Relaxed surfaces of ScPtGe (Pnma)

Miller indices refer to the conventional cell with roughly a = 6.7 Å, b = 4.2 Å, c = 7.5 Å. A slab's termination, or an adsorbate's site, needn't be the most stable one. Unless it was free, the lattice is the bulk crystal's, which may come from another functional.

A (101) slab (12 Ge, 12 Pt and 12 Sc atoms), relaxed in r2SCAN:
36
Lattice="4.2189 0 0 0 9.9682 0 0 0 27.7547" pbc="T T F"
Ge 1.055 0.16 7.478
Sc 3.164 2.026 7.564
Sc 1.055 7.094 7.679
Ge 1.055 3.899 7.769
Pt 3.164 5.127 7.87
Pt 3.164 9.144 8.299
Ge 3.164 6.967 9.51
Pt 1.055 2.024 9.582
Ge 3.164 0.914 10.313
Sc 3.164 3.929 10.346
Pt 1.055 6.063 10.432
Sc 1.055 8.909 10.404
Sc 1.055 1.648 12.384
Ge 1.055 4.601 12.434
Sc 3.164 6.624 12.445
Pt 3.164 9.518 12.412
Pt 3.164 3.614 13.289
Ge 1.055 8.614 13.397
Ge 3.164 1.354 14.358
Pt 1.055 6.354 14.466
Pt 1.055 0.45 15.343
Sc 1.055 3.344 15.31
Ge 3.164 5.367 15.321
Sc 3.164 8.32 15.371
Pt 3.164 3.905 17.322
Sc 3.164 1.059 17.35
Sc 1.055 6.04 17.409
Ge 1.055 9.054 17.441
Ge 1.055 3.001 18.245
Pt 3.164 7.944 18.173
Pt 1.055 0.824 19.456
Pt 1.055 4.842 19.884
Ge 3.164 6.069 19.985
Sc 3.164 2.874 20.076
Sc 1.055 7.942 20.191
Ge 3.164 9.808 20.277

A (100) slab (8 Ge, 8 Pt and 8 Sc atoms), relaxed in r2SCAN:
24
Lattice="4.2189 0 0 0 7.4346 0 0 0 28.2026" pbc="T T F"
Sc 1.055 2.177 7.852
Ge 3.164 0.628 8.475
Pt 1.055 6.957 9.062
Ge 1.055 4.498 9.408
Pt 3.164 3.103 9.473
Sc 3.164 5.918 10.667
Sc 1.055 1.474 10.832
Ge 3.164 3.039 12.067
Pt 1.055 4.299 12.163
Pt 3.164 0.617 12.742
Ge 1.055 6.719 12.798
Sc 1.055 2.181 14.109
Sc 3.164 5.254 14.093
Ge 3.164 0.716 15.404
Pt 1.055 6.817 15.461
Pt 3.164 3.136 16.04
Ge 1.055 4.396 16.136
Sc 3.164 5.96 17.37
Sc 1.055 1.516 17.536
Pt 1.055 4.331 18.73
Ge 3.164 2.936 18.795
Pt 3.164 0.477 19.141
Ge 1.055 6.807 19.728
Sc 3.164 5.258 20.351

A (201) slab (16 Ge, 16 Pt and 16 Sc atoms), relaxed in r2SCAN:
48
Lattice="4.2189 0 0 0 16.2845 0 0 0 26.9931" pbc="T T F"
Ge 1.055 15.112 7.828
Pt 3.164 0.005 8.01
Sc 1.055 1.961 8.338
Sc 1.055 9.749 8.461
Ge 3.164 11.444 8.476
Pt 1.055 12.738 8.651
Ge 1.055 4.907 8.949
Pt 3.164 3.651 9.426
Sc 3.164 6.604 9.691
Sc 3.164 14.208 9.777
Ge 3.164 1.269 10.14
Pt 3.164 9.433 10.246
Pt 1.055 0.028 10.527
Sc 1.055 11.529 11.014
Ge 1.055 8.338 11.056
Sc 1.055 2.787 11.448
Pt 1.055 5.876 11.519
Ge 3.164 4.658 11.947
Ge 1.055 14.346 12.022
Pt 3.164 13.108 12.485
Ge 3.164 10.609 12.708
Sc 3.164 16.234 12.683
Sc 3.164 7.518 12.857
Pt 3.164 2.719 13.539
Pt 1.055 9.485 13.454
Sc 1.055 4.686 14.136
Ge 1.055 1.595 14.285
Sc 1.055 12.254 14.31
Pt 1.055 15.38 14.508
Ge 1.055 7.546 15.046
Ge 3.164 14.142 14.971
Pt 3.164 6.327 15.474
Sc 3.164 9.417 15.545
Ge 3.164 3.866 15.937
Sc 3.164 0.675 15.979
Pt 3.164 12.176 16.466
Pt 1.055 2.77 16.747
Ge 1.055 10.934 16.853
Sc 1.055 14.28 17.216
Sc 1.055 5.599 17.302
Pt 1.055 8.553 17.567
Ge 3.164 7.296 18.045
Pt 3.164 15.75 18.342
Ge 1.055 0.76 18.517
Sc 3.164 2.455 18.533
Sc 3.164 10.242 18.655
Pt 1.055 12.199 18.984
Ge 3.164 13.376 19.165

A (210) slab (16 Ge, 16 Pt and 16 Sc atoms), relaxed in r2SCAN:
48
Lattice="7.4346 0 0 0 10.7371 0 0 0 24.4942" pbc="T T F"
Sc 1.598 1.211 7.882
Ge 3.288 3.531 7.857
Pt 0.864 4.022 7.856
Sc 2.119 6.58 7.882
Ge 0.429 8.899 7.857
Pt 2.854 9.39 7.856
Ge 4.429 0.435 8.498
Ge 6.722 5.803 8.498
Sc 5.942 2.934 8.962
Sc 5.21 8.302 8.962
Pt 6.791 0.05 9.126
Pt 4.361 5.418 9.126
Pt 3.116 1.95 10.089
Pt 0.602 7.318 10.089
Sc 1.561 4.491 10.357
Sc 2.157 9.859 10.357
Ge 0.67 1.601 10.588
Ge 3.048 6.969 10.588
Ge 4.4 3.739 11.245
Ge 6.752 9.107 11.245
Sc 5.244 0.835 11.54
Sc 5.908 6.203 11.54
Pt 6.833 3.353 11.814
Pt 4.319 8.721 11.814
Pt 3.115 5.331 12.681
Pt 0.602 10.7 12.681
Sc 2.191 2.481 12.954
Sc 1.526 7.849 12.954
Ge 0.683 4.945 13.249
Ge 3.035 10.314 13.249
Ge 6.765 1.715 13.906
Ge 4.387 7.083 13.906
Sc 5.278 4.193 14.137
Sc 5.874 9.562 14.137
Pt 4.319 1.366 14.405
Pt 6.833 6.734 14.405
Pt 0.644 3.266 15.369
Pt 3.073 8.634 15.369
Sc 1.493 0.382 15.532
Sc 2.225 5.75 15.532
Ge 3.005 2.88 15.996
Ge 0.712 8.249 15.996
Sc 5.836 2.104 16.612
Pt 4.581 4.662 16.638
Ge 7.006 5.153 16.637
Sc 5.316 7.473 16.612
Pt 6.571 10.031 16.638
Ge 4.146 10.522 16.637
